Relaxed structures from a DFT study of the reaction O-H* + Hf(MeCp)2Me(OMe) → O-Hf(MeCp)2Me* + MeOH (first ligand exchange) on hydroxylated monoclinic HfO2(-111), with 2.3 terminal OH and 2.3 bridging OH per nm²

They can include metastable forms and reference structures, such as a clean host or a free molecule. Learned potentials proposed many of the starting structures, and made any amorphous part.

A slab (C14H32Hf37O79), relaxed in r2SCAN+rVV10 with the first 45 atoms held:
162
Lattice="11.8704 0 0 -4.9449 11.0328 0 0 0 30" pbc="T T F"
H 5.751 0.775 6.004
H 0.148 4.439 6
H 6.411 8.122 6.001
O 6.536 0.742 6.556
O 0.933 4.409 6.553
O 7.196 8.091 6.554
H 7.313 2.317 6.789
H 1.708 5.995 6.787
H -3.897 9.674 6.787
O 7.827 3.063 7.194
O 2.221 6.74 7.193
O -3.384 10.418 7.194
O 10.59 0.437 7.717
O 4.985 4.115 7.717
O -0.62 7.793 7.717
O 4.18 0.523 7.891
O -1.425 4.201 7.891
O 4.84 7.878 7.891
O 1.743 1.992 8.309
Hf 9.5 2.307 8.263
O 8.008 5.67 8.308
Hf 3.895 5.984 8.263
O 2.403 9.348 8.307
Hf -1.71 9.662 8.263
Hf 6.26 0.164 8.485
O 8.253 0.694 8.528
Hf 3.756 2.563 8.468
Hf 0.655 3.841 8.484
O 2.648 4.372 8.528
Hf -1.849 6.241 8.467
Hf 6.92 7.519 8.484
O -2.957 8.05 8.527
Hf 4.416 9.918 8.467
Hf 0.508 0.409 8.787
Hf 6.774 4.087 8.787
Hf 1.168 7.764 8.787
O 5.817 2.115 9.188
O 0.213 5.793 9.187
O 6.478 9.47 9.187
O -0.555 2.245 9.378
O 5.71 5.923 9.378
O 0.105 9.6 9.378
O 8.502 3.201 9.729
O 2.897 6.879 9.728
O -2.708 10.556 9.728
O 3.697 2.755 10.428
O -1.908 6.462 10.44
O 4.373 10.137 10.43
O 6.606 0.143 10.796
O 1.01 3.825 10.779
O 7.287 7.513 10.794
O 0.205 0.292 10.946
O 6.477 3.986 10.938
O 0.859 7.66 10.943
Hf 5.493 1.971 11.289
Hf -0.12 5.664 11.295
Hf 6.16 9.33 11.293
Hf -0.262 2.277 11.536
Hf 5.998 5.968 11.534
O 4.226 0.407 11.641
O -1.386 4.091 11.579
O 4.879 7.768 11.562
Hf 0.379 9.634 11.605
O 9.64 1.672 11.704
Hf 8.516 3.496 11.746
O 4.028 5.366 11.683
Hf 2.902 7.18 11.743
O -1.597 9.028 11.674
Hf -2.691 10.834 11.764
Hf 8.362 0.113 11.973
Hf 2.756 3.81 11.961
Hf -2.847 7.475 12.016
O 2.425 9.162 12.336
O 1.787 1.775 12.351
O 8.041 5.48 12.36
O 7.237 1.952 12.491
O 1.624 5.642 12.489
O -3.98 9.308 12.546
O 4.554 3.01 12.817
O -1.06 6.668 12.871
O 5.182 10.263 12.864
O -0.243 2.626 13.542
O 6.035 6.339 13.559
O 0.314 9.797 13.651
O 8.822 3.52 13.898
O 3.22 7.195 13.892
O 2.425 3.7 14.031
O -2.335 10.829 13.993
O -3.135 7.389 14.147
O 3.094 11.029 14.062
Hf 1.482 1.704 14.475
Hf 7.748 5.357 14.485
Hf 2.122 9.033 14.465
O 0.202 0.148 14.771
O 5.602 1.416 14.793
Hf 7.608 1.931 14.779
Hf 4.499 3.261 14.764
O 0.002 5.071 14.796
Hf 2.002 5.609 14.795
Hf -3.593 9.352 14.846
Hf 5.148 10.575 14.811
O 6.52 3.772 14.894
Hf -1.086 6.857 14.852
Hf -1.251 3.459 15.021
Hf 5.009 7.162 15.041
O 0.928 7.431 15.02
O 6.337 8.785 15.031
Hf -0.576 10.92 15.235
O 9.686 1.569 15.362
O 4.062 5.27 15.382
O 3.258 1.778 15.477
O 3.932 8.996 15.535
O -2.348 5.301 15.558
O -1.555 8.765 15.762
O 1.274 10.103 16.019
O 0.425 2.686 16.086
O 6.591 6.212 16.059
H 0.951 3.434 16.484
H 1.766 10.817 16.484
O 7.389 1.435 16.743
O 1.739 4.955 16.713
H 7.079 6.561 16.835
O -3.462 9.928 16.8
H 8.203 1.406 17.255
H 2.519 4.93 17.274
H 8.756 6.559 17.274
H 1.159 8.225 17.325
H -4.046 10.494 17.349
O -0.953 10.943 17.286
H 7.516 7.857 17.625
H 5.144 1.589 17.691
H -0.487 6.146 17.73
H 10.715 1.32 17.813
H 3.378 1.794 17.889
C 8.436 7.361 17.946
H 4.985 10.758 17.854
C 4.217 1.109 18.023
Hf -1.873 9.037 17.973
C 0.502 8.095 18.166
C -0.393 7.021 18.361
C 10.472 0.473 18.455
H 1.363 1.425 18.688
H 1.493 10.742 18.658
H 8.23 6.897 18.91
C 1.108 0.455 19.092
H 4.323 0.884 19.082
C 6.761 10.918 19.065
H 9.761 0.81 19.218
C 0.384 8.988 19.254
C 1.285 10.143 19.544
C -1.073 7.241 19.579
C 6.839 9.647 19.698
C -2.926 10.55 19.692
H 6.015 8.953 19.809
H 2.242 9.771 19.922
H -1.816 6.597 20.018
C -0.607 8.458 20.119
C -3.726 9.435 20.116
H -2.012 10.848 20.192
H 0.869 10.795 20.313
H -3.379 8.591 20.693
H -0.922 8.896 21.054

A slab (C14H32Hf37O79), relaxed in r2SCAN+rVV10 with the first 45 atoms held:
162
Lattice="11.8704 0 0 -4.9449 11.0328 0 0 0 30" pbc="T T F"
H 5.751 0.775 6.004
H 0.148 4.439 6
H 6.411 8.122 6.001
O 6.536 0.742 6.556
O 0.933 4.409 6.553
O 7.196 8.091 6.554
H 7.313 2.317 6.789
H 1.708 5.995 6.787
H -3.897 9.674 6.787
O 7.827 3.063 7.194
O 2.221 6.74 7.193
O -3.384 10.418 7.194
O 10.59 0.437 7.717
O 4.985 4.115 7.717
O -0.62 7.793 7.717
O 4.18 0.523 7.891
O -1.425 4.201 7.891
O 4.84 7.878 7.891
O 1.743 1.992 8.309
Hf 9.5 2.307 8.263
O 8.008 5.67 8.308
Hf 3.895 5.984 8.263
O 2.403 9.348 8.307
Hf -1.71 9.662 8.263
Hf 6.26 0.164 8.485
O 8.253 0.694 8.528
Hf 3.756 2.563 8.468
Hf 0.655 3.841 8.484
O 2.648 4.372 8.528
Hf -1.849 6.241 8.467
Hf 6.92 7.519 8.484
O -2.957 8.05 8.527
Hf 4.416 9.918 8.467
Hf 0.508 0.409 8.787
Hf 6.774 4.087 8.787
Hf 1.168 7.764 8.787
O 5.817 2.115 9.188
O 0.213 5.793 9.187
O 6.478 9.47 9.187
O -0.555 2.245 9.378
O 5.71 5.923 9.378
O 0.105 9.6 9.378
O 8.502 3.201 9.729
O 2.897 6.879 9.728
O -2.708 10.556 9.728
O 3.698 2.763 10.43
O -1.907 6.461 10.439
O 4.375 10.141 10.43
O 6.606 0.146 10.796
O 1.012 3.823 10.78
O 7.288 7.514 10.791
O 0.207 0.292 10.947
O 6.475 3.986 10.939
O 0.859 7.66 10.943
Hf 5.491 1.973 11.29
Hf -0.116 5.661 11.293
Hf 6.16 9.329 11.292
Hf -0.261 2.277 11.536
Hf 5.997 5.969 11.533
O 4.226 0.407 11.635
O -1.384 4.089 11.577
O 4.876 7.769 11.555
Hf 0.38 9.635 11.604
O 9.642 1.672 11.707
Hf 8.517 3.495 11.745
O 4.03 5.366 11.693
Hf 2.9 7.18 11.744
O -1.596 9.026 11.675
Hf -2.69 10.833 11.762
Hf 8.362 0.113 11.972
Hf 2.753 3.812 11.973
Hf -2.848 7.474 12.012
O 2.426 9.165 12.332
O 1.79 1.775 12.351
O 8.044 5.478 12.356
O 7.238 1.953 12.491
O 1.623 5.641 12.489
O -3.98 9.308 12.547
O 4.545 3.001 12.822
O -1.061 6.66 12.867
O 5.182 10.259 12.864
O -0.236 2.631 13.545
O 6.057 6.371 13.549
O 0.316 9.802 13.651
O 8.833 3.523 13.896
O 3.214 7.208 13.895
O -2.329 10.83 13.989
O 2.407 3.695 14.052
O -3.131 7.391 14.143
O 3.098 11.031 14.062
Hf 1.496 1.699 14.469
Hf 7.748 5.36 14.482
Hf 2.127 9.037 14.462
O 0.204 0.152 14.763
O 5.612 1.407 14.8
Hf 7.613 1.931 14.779
Hf 4.503 3.256 14.769
O 0.003 5.075 14.828
Hf 2.019 5.618 14.821
Hf -1.087 6.86 14.841
Hf -3.592 9.355 14.841
Hf 5.153 10.576 14.81
O 6.529 3.767 14.881
Hf -1.25 3.463 15.016
Hf 5.011 7.162 15.035
O 0.923 7.436 15.008
O 6.343 8.789 15.042
Hf -0.571 10.918 15.239
O 4.098 5.252 15.287
O 9.696 1.572 15.366
O 3.262 1.767 15.485
O 3.938 9.001 15.532
O -2.352 5.307 15.561
O -1.567 8.765 15.766
O 1.277 10.089 16.027
O 0.44 2.686 16.099
O 6.583 6.202 16.053
H 0.988 3.388 16.509
H 1.773 10.808 16.481
O 7.402 1.426 16.742
O 1.912 5.172 16.777
H 7.062 6.556 16.832
O -3.456 9.967 16.793
H 8.715 6.598 17.249
H 8.218 1.399 17.25
H 1.059 8.127 17.258
H -4.042 10.537 17.333
O -0.938 10.93 17.296
H 1.291 5.53 17.415
H 7.474 7.893 17.601
H 5.192 1.557 17.688
H -0.74 6.146 17.716
H 10.741 1.363 17.826
H 3.436 1.79 17.921
C 8.392 7.396 17.927
H 4.989 10.814 17.896
C 4.264 1.09 18.036
Hf -1.899 9.052 17.974
C 0.432 8.021 18.126
C -0.508 6.988 18.36
C 10.495 0.526 18.482
H 1.523 10.646 18.587
H 1.402 1.453 18.709
H 8.18 6.925 18.886
C 1.136 0.484 19.108
H 4.388 0.856 19.091
C 6.784 10.958 19.08
C 0.392 8.918 19.216
H 9.802 0.883 19.252
C 1.344 10.039 19.473
C -1.134 7.243 19.601
C 6.853 9.683 19.705
C -2.906 10.57 19.703
H 6.024 8.994 19.812
H 2.308 9.633 19.793
H -1.898 6.641 20.062
C -0.593 8.437 20.114
C -3.713 9.458 20.12
H -1.986 10.857 20.199
H 0.987 10.691 20.271
H -3.374 8.612 20.699
H -0.859 8.897 21.056

A slab (C14H32Hf37O79), relaxed in r2SCAN+rVV10 with the first 45 atoms held:
162
Lattice="11.8704 0 0 -4.9449 11.0328 0 0 0 30" pbc="T T F"
H 5.751 0.775 6.004
H 0.148 4.439 6
H 6.411 8.122 6.001
O 6.536 0.742 6.556
O 0.933 4.409 6.553
O 7.196 8.091 6.554
H 7.313 2.317 6.789
H 1.708 5.995 6.787
H -3.897 9.674 6.787
O 7.827 3.063 7.194
O 2.221 6.74 7.193
O -3.384 10.418 7.194
O 10.59 0.437 7.717
O 4.985 4.115 7.717
O -0.62 7.793 7.717
O 4.18 0.523 7.891
O -1.425 4.201 7.891
O 4.84 7.878 7.891
O 1.743 1.992 8.309
Hf 9.5 2.307 8.263
O 8.008 5.67 8.308
Hf 3.895 5.984 8.263
O 2.403 9.348 8.307
Hf -1.71 9.662 8.263
Hf 6.26 0.164 8.485
O 8.253 0.694 8.528
Hf 3.756 2.563 8.468
Hf 0.655 3.841 8.484
O 2.648 4.372 8.528
Hf -1.849 6.241 8.467
Hf 6.92 7.519 8.484
O -2.957 8.05 8.527
Hf 4.416 9.918 8.467
Hf 0.508 0.409 8.787
Hf 6.774 4.087 8.787
Hf 1.168 7.764 8.787
O 5.817 2.115 9.188
O 0.213 5.793 9.187
O 6.478 9.47 9.187
O -0.555 2.245 9.378
O 5.71 5.923 9.378
O 0.105 9.6 9.378
O 8.502 3.201 9.729
O 2.897 6.879 9.728
O -2.708 10.556 9.728
O 3.698 2.756 10.426
O -1.906 6.467 10.44
O 4.374 10.145 10.432
O 6.61 0.142 10.799
O 1.009 3.826 10.778
O 7.288 7.516 10.792
O 0.204 0.291 10.948
O 6.476 3.987 10.939
O 0.86 7.662 10.943
Hf 5.497 1.969 11.286
Hf -0.121 5.664 11.294
Hf 6.158 9.331 11.293
Hf -0.264 2.278 11.537
Hf 6 5.971 11.533
O 4.228 0.406 11.635
O -1.389 4.092 11.572
O 4.877 7.767 11.55
Hf 0.38 9.635 11.606
O 9.641 1.673 11.712
Hf 8.515 3.497 11.747
O 4.032 5.363 11.69
Hf 2.904 7.178 11.741
O -1.594 9.029 11.678
Hf -2.691 10.835 11.763
Hf 8.362 0.114 11.985
Hf 2.753 3.808 11.957
Hf -2.846 7.477 12.016
O 1.787 1.776 12.347
O 2.428 9.16 12.335
O 8.043 5.485 12.356
O 7.236 1.953 12.492
O 1.624 5.641 12.487
O -3.979 9.308 12.548
O 4.545 2.991 12.813
O -1.059 6.668 12.872
O 5.174 10.25 12.87
O -0.23 2.649 13.539
O 6.044 6.365 13.554
O 0.328 9.814 13.658
O 8.827 3.533 13.898
O 3.225 7.193 13.888
O 2.428 3.703 14.028
O -2.324 10.832 13.986
O 3.082 11.026 14.079
O -3.127 7.395 14.15
Hf 1.481 1.706 14.468
Hf 7.753 5.364 14.48
Hf 2.138 9.026 14.456
O 0.209 0.143 14.748
O 5.613 1.428 14.847
Hf 7.63 1.95 14.79
Hf 4.497 3.264 14.752
O 6.508 3.789 14.835
O 0.005 5.074 14.8
Hf 2.002 5.609 14.794
Hf -3.587 9.356 14.844
Hf 5.153 10.573 14.818
Hf -1.082 6.86 14.852
Hf -1.25 3.458 15.028
Hf 5.015 7.161 15.045
O 0.932 7.434 15.015
O 6.349 8.781 15.063
Hf -0.574 10.927 15.231
O 9.713 1.547 15.289
O 4.064 5.269 15.381
O 3.255 1.776 15.472
O 3.932 8.985 15.539
O -2.342 5.306 15.555
O -1.544 8.779 15.77
O 1.279 10.086 16.027
O 0.429 2.681 16.086
O 6.587 6.192 16.064
H 0.953 3.428 16.485
H 1.792 10.682 16.589
O 1.741 4.963 16.716
O 7.576 1.808 16.789
H 7.089 6.561 16.822
O -3.439 9.972 16.79
H 8.786 6.566 17.226
H 6.834 2.109 17.316
H 2.524 4.939 17.272
H 1.134 8.203 17.342
H -4.045 10.524 17.331
O -0.921 10.971 17.296
H 4.912 1.78 17.624
H 7.542 7.861 17.57
H 10.602 1.206 17.719
H 4.979 10.597 17.723
H -0.531 6.161 17.826
C 8.46 7.365 17.898
C 4.108 1.149 18.025
H 3.176 1.712 17.956
Hf -1.887 9.065 17.981
C 0.482 8.111 18.193
C 10.402 0.338 18.346
C -0.418 7.051 18.432
H 1.443 10.818 18.625
H 1.21 1.461 18.698
H 8.249 6.899 18.86
C 6.7 10.854 19
C 1.011 0.468 19.078
H 9.636 0.629 19.071
H 4.336 0.95 19.071
C 0.378 9.042 19.252
C 1.286 10.199 19.508
C -1.092 7.32 19.643
C 6.842 9.581 19.61
H 6.063 8.832 19.681
C -2.986 10.614 19.689
H 2.267 9.835 19.823
H -1.841 6.699 20.104
C -0.614 8.551 20.138
C -3.721 9.441 20.063
H -2.088 10.947 20.195
H 0.906 10.836 20.308
H -3.347 8.62 20.655
H -0.921 9.026 21.058

A slab (C13H28Hf37O78), relaxed in r2SCAN+rVV10 with the first 45 atoms held:
156
Lattice="11.8704 0 0 -4.9449 11.0328 0 0 0 30" pbc="T T F"
H 5.751 0.775 6.004
H 0.148 4.439 6
H 6.411 8.122 6.001
O 6.536 0.742 6.556
O 0.933 4.409 6.553
O 7.196 8.091 6.554
H 7.313 2.317 6.789
H 1.708 5.995 6.787
H -3.897 9.674 6.787
O 7.827 3.063 7.194
O 2.221 6.74 7.193
O -3.384 10.418 7.194
O 10.59 0.437 7.717
O 4.985 4.115 7.717
O -0.62 7.793 7.717
O 4.18 0.523 7.891
O -1.425 4.201 7.891
O 4.84 7.878 7.891
O 1.743 1.992 8.309
Hf 9.5 2.307 8.263
O 8.008 5.67 8.308
Hf 3.895 5.984 8.263
O 2.403 9.348 8.307
Hf -1.71 9.662 8.263
Hf 6.26 0.164 8.485
O 8.253 0.694 8.528
Hf 3.756 2.563 8.468
Hf 0.655 3.841 8.484
O 2.648 4.372 8.528
Hf -1.849 6.241 8.467
Hf 6.92 7.519 8.484
O -2.957 8.05 8.527
Hf 4.416 9.918 8.467
Hf 0.508 0.409 8.787
Hf 6.774 4.087 8.787
Hf 1.168 7.764 8.787
O 5.817 2.115 9.188
O 0.213 5.793 9.187
O 6.478 9.47 9.187
O -0.555 2.245 9.378
O 5.71 5.923 9.378
O 0.105 9.6 9.378
O 8.502 3.201 9.729
O 2.897 6.879 9.728
O -2.708 10.556 9.728
O 3.699 2.765 10.431
O -1.908 6.441 10.434
O 4.362 10.122 10.44
O 6.617 0.145 10.791
O 1.007 3.825 10.783
O 7.271 7.517 10.796
O 0.204 0.291 10.94
O 6.47 3.98 10.943
O 0.864 7.654 10.937
Hf 5.496 1.976 11.293
Hf -0.113 5.653 11.293
Hf 6.143 9.337 11.306
Hf -0.27 2.273 11.537
Hf 0.391 9.631 11.542
O 4.224 0.412 11.608
O -1.38 4.091 11.624
Hf 5.994 5.962 11.575
O 4.882 7.769 11.619
O 9.625 1.681 11.674
O 4.021 5.357 11.681
O -1.593 9.036 11.67
Hf -2.695 10.85 11.746
Hf 8.506 3.499 11.752
Hf 2.911 7.17 11.756
Hf 8.367 0.12 11.999
Hf 2.757 3.792 11.977
Hf -2.851 7.468 11.981
O 1.773 1.789 12.34
O 8.034 5.482 12.35
O 2.428 9.145 12.356
O 7.236 1.953 12.501
O 1.635 5.628 12.498
O -3.98 9.306 12.545
O 4.549 3 12.838
O -1.052 6.692 12.837
O 5.215 10.352 12.876
O -0.278 2.514 13.561
O 5.979 6.222 13.606
O 0.367 9.885 13.572
O 8.787 3.529 13.913
O 3.199 7.193 13.943
O -2.403 10.876 13.909
O 2.408 3.639 14.066
O -3.174 7.342 14.084
O 3.076 11.025 14.083
Hf 1.472 1.68 14.493
Hf 7.708 5.373 14.512
Hf 2.123 9.033 14.496
O 5.597 1.379 14.743
O -0.007 5.065 14.698
Hf 7.59 1.928 14.809
Hf 4.491 3.2 14.798
Hf 1.988 5.592 14.783
Hf -1.104 6.886 14.797
O 6.256 8.747 14.838
Hf -3.613 9.28 14.766
Hf 5.155 10.57 14.856
O 0.271 0.08 14.993
Hf -1.264 3.475 14.997
O 6.504 3.762 15.028
O 0.897 7.446 15.006
Hf -0.599 10.819 15.037
Hf 4.979 7.142 15.147
O 9.662 1.587 15.386
O 4.05 5.188 15.354
O -1.577 8.928 15.396
O 3.891 9.048 15.526
O 3.257 1.653 15.571
O -2.323 5.335 15.551
O 0.408 2.721 16.075
O 6.792 6.421 16.06
O 1.069 10.061 16.102
H 0.921 3.47 16.48
H 1.587 10.808 16.5
O 7.319 1.341 16.744
O 1.672 5.023 16.717
O -3.857 8.778 16.884
H 3.614 7.297 17.133
H 10.847 1.045 17.294
H 8.104 1.285 17.297
H 2.44 5.022 17.293
H -3.744 9.526 17.511
H 9.061 5.226 17.673
C 4.505 6.968 17.685
H 2.053 1.235 17.789
H 4.401 5.891 17.842
Hf 6.833 7.348 17.832
H 4.371 9.932 17.835
C 11.089 0.221 17.949
C 5.368 10.135 18.207
H 6.646 4.271 18.322
H -1.525 7.698 18.308
C 8.437 5.58 18.48
H 4.325 7.462 18.646
C 0.427 0.135 18.711
C 1.525 1.15 18.744
C 7.157 5.083 18.821
H 1.13 2.146 18.96
C 6.09 9.282 19.118
C 8.746 6.674 19.329
C -1.846 7.45 19.323
H 2.259 0.902 19.514
C 7.293 10 19.457
H -1.045 6.869 19.788
C 6.657 5.876 19.876
H -1.944 8.384 19.875
H 5.574 8.666 19.852
C 7.636 6.851 20.19
H -3.841 9.698 20.189
H 5.694 5.77 20.354
H 7.548 7.608 20.954

A slab (C13H28Hf37O78), relaxed in r2SCAN+rVV10 with the first 45 atoms held:
156
Lattice="11.8704 0 0 -4.9449 11.0328 0 0 0 30" pbc="T T F"
H 5.751 0.775 6.004
H 0.148 4.439 6
H 6.411 8.122 6.001
O 6.536 0.742 6.556
O 0.933 4.409 6.553
O 7.196 8.091 6.554
H 7.313 2.317 6.789
H 1.708 5.995 6.787
H -3.897 9.674 6.787
O 7.827 3.063 7.194
O 2.221 6.74 7.193
O -3.384 10.418 7.194
O 10.59 0.437 7.717
O 4.985 4.115 7.717
O -0.62 7.793 7.717
O 4.18 0.523 7.891
O -1.425 4.201 7.891
O 4.84 7.878 7.891
O 1.743 1.992 8.309
Hf 9.5 2.307 8.263
O 8.008 5.67 8.308
Hf 3.895 5.984 8.263
O 2.403 9.348 8.307
Hf -1.71 9.662 8.263
Hf 6.26 0.164 8.485
O 8.253 0.694 8.528
Hf 3.756 2.563 8.468
Hf 0.655 3.841 8.484
O 2.648 4.372 8.528
Hf -1.849 6.241 8.467
Hf 6.92 7.519 8.484
O -2.957 8.05 8.527
Hf 4.416 9.918 8.467
Hf 0.508 0.409 8.787
Hf 6.774 4.087 8.787
Hf 1.168 7.764 8.787
O 5.817 2.115 9.188
O 0.213 5.793 9.187
O 6.478 9.47 9.187
O -0.555 2.245 9.378
O 5.71 5.923 9.378
O 0.105 9.6 9.378
O 8.502 3.201 9.729
O 2.897 6.879 9.728
O -2.708 10.556 9.728
O 3.7 2.767 10.433
O -1.906 6.45 10.436
O 4.359 10.118 10.435
O 6.613 0.148 10.787
O 1.007 3.828 10.786
O 7.276 7.502 10.791
O 0.206 0.297 10.939
O 6.471 3.976 10.937
O 0.864 7.658 10.942
Hf 5.492 1.975 11.294
Hf -0.118 5.658 11.297
Hf 6.155 9.331 11.296
Hf -0.268 2.277 11.54
Hf 5.998 5.953 11.543
O 4.223 0.414 11.61
O -1.382 4.089 11.613
O 4.888 7.768 11.622
Hf 0.391 9.637 11.567
O 9.625 1.68 11.672
O 4.019 5.362 11.671
Hf 2.904 7.176 11.749
O -1.58 9.034 11.693
Hf 8.511 3.49 11.75
Hf -2.694 10.847 11.755
Hf 8.359 0.12 11.983
Hf 2.757 3.801 11.977
Hf -2.848 7.47 11.997
O 1.772 1.794 12.346
O 8.038 5.465 12.354
O 2.429 9.152 12.357
O 7.233 1.948 12.508
O 1.629 5.634 12.501
O -3.967 9.306 12.508
O 4.556 3.006 12.844
O 5.213 10.368 12.838
O -1.065 6.667 12.856
O -0.277 2.539 13.571
O 5.983 6.187 13.576
O 0.395 9.937 13.598
O 8.803 3.512 13.92
O 3.206 7.203 13.915
O -2.4 10.897 13.942
O 2.424 3.671 14.065
O -3.203 7.316 14.098
O 3.097 11.017 14.085
Hf 1.478 1.687 14.489
Hf 7.74 5.345 14.502
Hf 2.127 9.042 14.507
O 6.249 8.739 14.71
O 5.597 1.394 14.783
Hf 7.591 1.918 14.82
Hf 4.501 3.222 14.803
O -0.005 5.062 14.771
Hf 1.986 5.604 14.795
Hf -1.116 6.884 14.826
Hf -3.613 9.275 14.813
Hf 5.158 10.56 14.798
O 0.244 0.094 14.992
Hf -1.26 3.457 15.035
O 6.516 3.769 15.024
Hf 5.003 7.145 15.018
O 0.911 7.446 14.977
Hf -0.609 10.833 15.105
O -1.521 8.896 15.299
O 9.677 1.564 15.414
O 4.061 5.25 15.41
O 3.258 1.711 15.55
O -2.354 5.316 15.58
O 3.928 9.017 15.581
O 0.428 2.704 16.097
O 6.683 6.396 16.107
O 1.111 10.045 16.107
H 0.948 3.456 16.489
H 7.203 7.149 16.468
H 1.618 10.789 16.526
O 7.34 1.316 16.749
O 1.729 4.997 16.73
O -3.853 8.775 16.732
H 2.551 4.93 17.224
H 2.818 0.232 17.291
H -0.003 0.697 17.294
H 8.145 1.271 17.273
H -0.619 6.289 17.324
H -0.256 8.049 17.303
H -0.977 9.888 17.555
H 8.679 6.098 17.893
C -0.477 7.188 17.938
H 5.297 9.656 17.939
C -1.723 10.543 18.016
C -0.064 0.194 18.247
H 0.431 6.985 18.508
Hf -3.496 9.242 18.582
C 6.018 10.144 18.586
C -2.904 6.745 18.709
H 3.733 0.105 18.777
C -1.656 7.382 18.834
C 0.718 0.5 19.382
H 1.465 1.276 19.44
C 8.155 7.111 19.811
C 6.267 9.777 19.933
H 7.159 6.747 20.009
C -1.692 8.15 20.031
H 5.055 8.009 20.105
H -0.88 8.755 20.409
C -4.589 10.643 20.418
C -2.942 7.953 20.651
C 5.484 8.789 20.735
H 4.656 9.292 21.243
H -4.178 10.629 21.416
H 6.092 8.311 21.504
H -3.259 8.381 21.589

A slab (C13H28Hf37O78), relaxed in r2SCAN+rVV10 with the first 45 atoms held:
156
Lattice="11.8704 0 0 -4.9449 11.0328 0 0 0 30" pbc="T T F"
H 5.751 0.775 6.004
H 0.148 4.439 6
H 6.411 8.122 6.001
O 6.536 0.742 6.556
O 0.933 4.409 6.553
O 7.196 8.091 6.554
H 7.313 2.317 6.789
H 1.708 5.995 6.787
H -3.897 9.674 6.787
O 7.827 3.063 7.194
O 2.221 6.74 7.193
O -3.384 10.418 7.194
O 10.59 0.437 7.717
O 4.985 4.115 7.717
O -0.62 7.793 7.717
O 4.18 0.523 7.891
O -1.425 4.201 7.891
O 4.84 7.878 7.891
O 1.743 1.992 8.309
Hf 9.5 2.307 8.263
O 8.008 5.67 8.308
Hf 3.895 5.984 8.263
O 2.403 9.348 8.307
Hf -1.71 9.662 8.263
Hf 6.26 0.164 8.485
O 8.253 0.694 8.528
Hf 3.756 2.563 8.468
Hf 0.655 3.841 8.484
O 2.648 4.372 8.528
Hf -1.849 6.241 8.467
Hf 6.92 7.519 8.484
O -2.957 8.05 8.527
Hf 4.416 9.918 8.467
Hf 0.508 0.409 8.787
Hf 6.774 4.087 8.787
Hf 1.168 7.764 8.787
O 5.817 2.115 9.188
O 0.213 5.793 9.187
O 6.478 9.47 9.187
O -0.555 2.245 9.378
O 5.71 5.923 9.378
O 0.105 9.6 9.378
O 8.502 3.201 9.729
O 2.897 6.879 9.728
O -2.708 10.556 9.728
O 3.7 2.768 10.432
O -1.907 6.439 10.432
O 4.362 10.124 10.441
O 6.617 0.145 10.791
O 1.009 3.825 10.784
O 7.27 7.517 10.797
O 0.204 0.291 10.94
O 6.469 3.981 10.945
O 0.865 7.654 10.937
Hf 5.497 1.977 11.293
Hf -0.111 5.652 11.29
Hf 6.141 9.338 11.307
Hf -0.269 2.272 11.536
Hf 0.392 9.631 11.542
O 4.224 0.411 11.605
O -1.377 4.09 11.624
Hf 5.994 5.962 11.582
O 4.88 7.77 11.618
O 9.626 1.681 11.676
O 4.02 5.358 11.689
O -1.593 9.033 11.67
Hf -2.693 10.847 11.743
Hf 8.506 3.499 11.752
Hf 2.911 7.172 11.757
Hf 8.367 0.121 12
Hf 2.757 3.792 11.982
Hf -2.854 7.465 11.978
O 1.775 1.787 12.338
O 8.039 5.48 12.347
O 2.427 9.148 12.356
O 7.236 1.954 12.501
O 1.632 5.629 12.503
O -3.98 9.306 12.543
O 4.543 2.991 12.841
O -1.052 6.687 12.831
O 5.216 10.352 12.877
O -0.274 2.516 13.563
O 5.994 6.234 13.608
O 0.367 9.886 13.573
O 8.793 3.529 13.913
O 3.193 7.205 13.946
O -2.399 10.873 13.904
O 2.395 3.633 14.076
O -3.174 7.343 14.081
O 3.08 11.03 14.085
Hf 1.48 1.673 14.485
Hf 7.701 5.373 14.513
Hf 2.122 9.034 14.499
O -0.005 5.07 14.725
O 5.604 1.373 14.75
Hf 7.594 1.928 14.814
Hf 4.492 3.195 14.801
Hf 2.004 5.598 14.781
Hf -1.108 6.89 14.786
O 6.259 8.749 14.845
Hf -3.612 9.282 14.759
Hf 5.157 10.572 14.859
O 0.274 0.083 14.988
Hf -1.264 3.477 14.989
O 6.509 3.758 15.023
O 0.891 7.446 15.012
Hf -0.597 10.819 15.04
Hf 4.975 7.155 15.165
O 4.066 5.174 15.287
O 9.672 1.591 15.394
O -1.576 8.927 15.396
O -2.323 5.339 15.55
O 3.889 9.056 15.522
O 3.257 1.642 15.57
O 0.427 2.727 16.082
O 6.791 6.412 16.073
O 1.067 10.058 16.11
H 0.975 3.432 16.487
H 1.586 10.803 16.508
O 7.33 1.348 16.75
O 1.83 5.179 16.762
O -3.848 8.796 16.881
H 3.781 6.467 17.15
H 10.965 1.158 17.318
H 8.118 1.298 17.299
H 1.095 5.527 17.273
H -3.736 9.545 17.506
H 9.099 5.303 17.634
C 4.501 7.166 17.606
H 4.405 10.102 17.743
Hf 6.834 7.378 17.821
H 2.121 1.261 17.881
H 3.951 8.057 17.894
C 11.159 0.314 17.96
H -1.493 7.742 18.203
C 5.398 10.248 18.15
H 6.727 4.299 18.361
C 8.494 5.648 18.459
H 4.682 6.595 18.536
C 0.47 0.158 18.751
C 1.601 1.134 18.836
C 7.234 5.127 18.836
H 1.242 2.127 19.118
C 6.059 9.33 19.053
C -1.809 7.56 19.234
C 8.801 6.757 19.288
C 7.272 10.004 19.457
H 2.334 0.82 19.581
H -0.999 7.036 19.747
H -1.928 8.532 19.712
H 5.488 8.717 19.75
C 6.748 5.916 19.901
C 7.709 6.919 20.176
H -3.895 9.662 20.203
H 5.811 5.782 20.421
H 7.62 7.675 20.94
